Relaxed structures: MgNiO3

Films of MgNiO3 with (001) faces were cut to different thicknesses. Each has the bulk's composition, and bare surfaces. Indices refer to the conventional cell of the ordered crystal (Pnma). The in-plane lattice was held at the bulk's, and all atoms relaxed.

The (001) surface of MgNiO3 (Pnma), 4.9 Å film, relaxed in r2SCAN:
20
Lattice="5.1046 0 0 0 7.0712 0 0 0 17.3023" pbc="T T F"
O 1.604 0.221 6.617
O 1.604 3.315 6.617
O 0.229 5.303 6.953
Mg 2.285 5.303 7.071
Mg 2.662 1.768 7.449
Ni 0.151 3.59 7.576
Ni 0.151 7.016 7.576
O 4.796 1.768 7.826
O 3.468 3.859 8.092
O 3.468 6.748 8.092
O 0.916 3.859 9.21
O 0.916 6.748 9.21
O 2.243 1.768 9.477
Ni 2.703 3.59 9.726
Ni 2.703 7.016 9.726
Mg 0.11 1.768 9.853
Mg 4.837 5.303 10.232
O 2.781 5.303 10.35
O 4.157 0.221 10.685
O 4.157 3.315 10.685

The (001) surface of MgNiO3 (Pnma), 4.9 Å film, relaxed in PBEsol:
20
Lattice="5.1167 0 0 0 7.0635 0 0 0 17.3023" pbc="T T F"
O 1.617 0.21 6.627
O 1.617 3.322 6.627
O 0.22 5.298 6.944
Mg 2.292 5.298 7.056
Mg 2.673 1.766 7.458
Ni 0.144 3.59 7.579
Ni 0.144 7.005 7.579
O 4.802 1.766 7.812
O 3.479 3.84 8.054
O 3.479 6.756 8.054
O 0.92 3.84 9.249
O 0.92 6.756 9.249
O 2.244 1.766 9.491
Ni 2.702 3.59 9.723
Ni 2.702 7.005 9.723
Mg 0.115 1.766 9.844
Mg 4.85 5.298 10.247
O 2.778 5.298 10.358
O 4.175 0.21 10.676
O 4.175 3.322 10.676

The (001) surface of MgNiO3 (Pnma), 7.3 Å film, relaxed in r2SCAN:
30
Lattice="5.1046 0 0 0 7.0712 0 0 0 19.7355" pbc="T T F"
O 1.655 0.215 6.607
O 1.655 3.321 6.607
O 0.244 5.303 6.924
Mg 2.339 5.303 7.174
Mg 2.737 1.768 7.385
Ni 0.171 3.576 7.531
Ni 0.171 7.03 7.531
O 4.815 1.768 7.781
O 3.504 3.911 8.242
O 3.504 6.696 8.242
O 0.909 3.891 9.132
O 0.909 6.716 9.132
O 2.258 1.768 9.306
Mg 0.32 1.768 9.82
Ni 2.552 0 9.868
Ni 2.552 3.536 9.868
Mg 4.784 5.303 9.915
O 2.847 5.303 10.429
O 4.196 0.355 10.603
O 4.196 3.18 10.603
O 1.6 0.375 11.494
O 1.6 3.16 11.494
O 0.29 5.303 11.954
Ni 4.933 0.041 12.205
Ni 4.933 3.495 12.205
Mg 2.367 5.303 12.35
Mg 2.766 1.768 12.562
O 4.86 1.768 12.812
O 3.45 3.75 13.129
O 3.45 6.856 13.129

The (001) surface of MgNiO3 (Pnma), 7.3 Å film, relaxed in PBEsol:
30
Lattice="5.1167 0 0 0 7.0635 0 0 0 19.7355" pbc="T T F"
O 1.635 0.198 6.623
O 1.635 3.333 6.623
O 0.186 5.298 6.894
Mg 2.298 5.298 7.166
Mg 2.705 1.766 7.385
Ni 0.119 3.583 7.523
Ni 0.119 7.012 7.523
O 4.776 1.766 7.735
O 3.48 3.893 8.203
O 3.48 6.702 8.203
O 0.897 3.872 9.145
O 0.897 6.723 9.145
O 2.244 1.766 9.321
Mg 0.279 1.766 9.747
Ni 2.558 0 9.868
Ni 2.558 3.532 9.868
Mg 4.838 5.298 9.988
O 2.873 5.298 10.414
O 4.22 0.341 10.59
O 4.22 3.191 10.59
O 1.637 0.362 11.533
O 1.637 3.17 11.533
O 0.341 5.298 12.001
Ni 4.998 0.051 12.212
Ni 4.998 3.48 12.212
Mg 2.411 5.298 12.351
Mg 2.818 1.766 12.569
O 4.931 1.766 12.842
O 3.482 3.73 13.113
O 3.482 6.865 13.113

The (001) surface of MgNiO3 (Pnma), 9.7 Å film, relaxed in r2SCAN:
40
Lattice="5.1046 0 0 0 7.0712 0 0 0 22.1687" pbc="T T F"
O 1.667 0.2 6.62
O 1.667 3.336 6.62
O 0.23 5.303 6.935
Mg 2.331 5.303 7.18
Mg 2.722 1.768 7.361
Ni 0.173 3.565 7.531
Ni 0.173 7.042 7.531
O 4.799 1.768 7.749
O 3.536 3.968 8.309
O 3.536 6.639 8.309
O 0.883 3.87 9.134
O 0.883 6.737 9.134
O 2.262 1.768 9.27
Mg 4.679 5.303 9.758
Mg 0.321 1.768 9.913
Ni 2.552 3.55 9.86
Ni 2.552 7.057 9.86
O 2.806 5.303 10.487
O 4.086 0.476 10.773
O 4.086 3.059 10.773
O 1.534 0.476 11.396
O 1.534 3.059 11.396
O 0.254 5.303 11.681
Mg 2.873 1.768 12.256
Ni 5.104 3.55 12.309
Ni 5.104 7.057 12.309
Mg 2.127 5.303 12.41
O 4.814 1.768 12.899
O 3.435 3.87 13.035
O 3.435 6.737 13.035
O 0.983 3.968 13.859
O 0.983 6.639 13.859
O 2.246 1.768 14.419
Ni 2.725 3.565 14.638
Ni 2.725 7.042 14.638
Mg 0.169 1.768 14.808
Mg 4.883 5.303 14.988
O 2.782 5.303 15.233
O 4.219 0.2 15.549
O 4.219 3.336 15.549

The (001) surface of MgNiO3 (Pnma), 9.7 Å film, relaxed in PBEsol:
40
Lattice="5.1167 0 0 0 7.0635 0 0 0 22.1687" pbc="T T F"
O 1.666 0.191 6.625
O 1.666 3.341 6.625
O 0.219 5.298 6.924
Mg 2.324 5.298 7.16
Mg 2.725 1.766 7.358
Ni 0.157 3.565 7.533
Ni 0.157 7.03 7.533
O 4.795 1.766 7.726
O 3.535 3.944 8.263
O 3.535 6.651 8.263
O 0.882 3.845 9.153
O 0.882 6.75 9.153
O 2.271 1.766 9.272
Mg 4.719 5.298 9.788
Mg 0.329 1.766 9.895
Ni 2.565 3.547 9.851
Ni 2.565 7.048 9.851
O 2.833 5.298 10.464
O 4.113 0.468 10.765
O 4.113 3.063 10.765
O 1.555 0.468 11.404
O 1.555 3.063 11.404
O 0.274 5.298 11.705
Mg 2.887 1.766 12.273
Ni 0.007 3.547 12.318
Ni 0.007 7.048 12.318
Mg 2.161 5.298 12.38
O 4.83 1.766 12.896
O 3.44 3.845 13.015
O 3.44 6.75 13.015
O 0.976 3.944 13.906
O 0.976 6.651 13.906
O 2.236 1.766 14.443
Ni 2.715 3.565 14.635
Ni 2.715 7.03 14.635
Mg 0.167 1.766 14.811
Mg 4.882 5.298 15.009
O 2.778 5.298 15.245
O 4.224 0.191 15.544
O 4.224 3.341 15.544
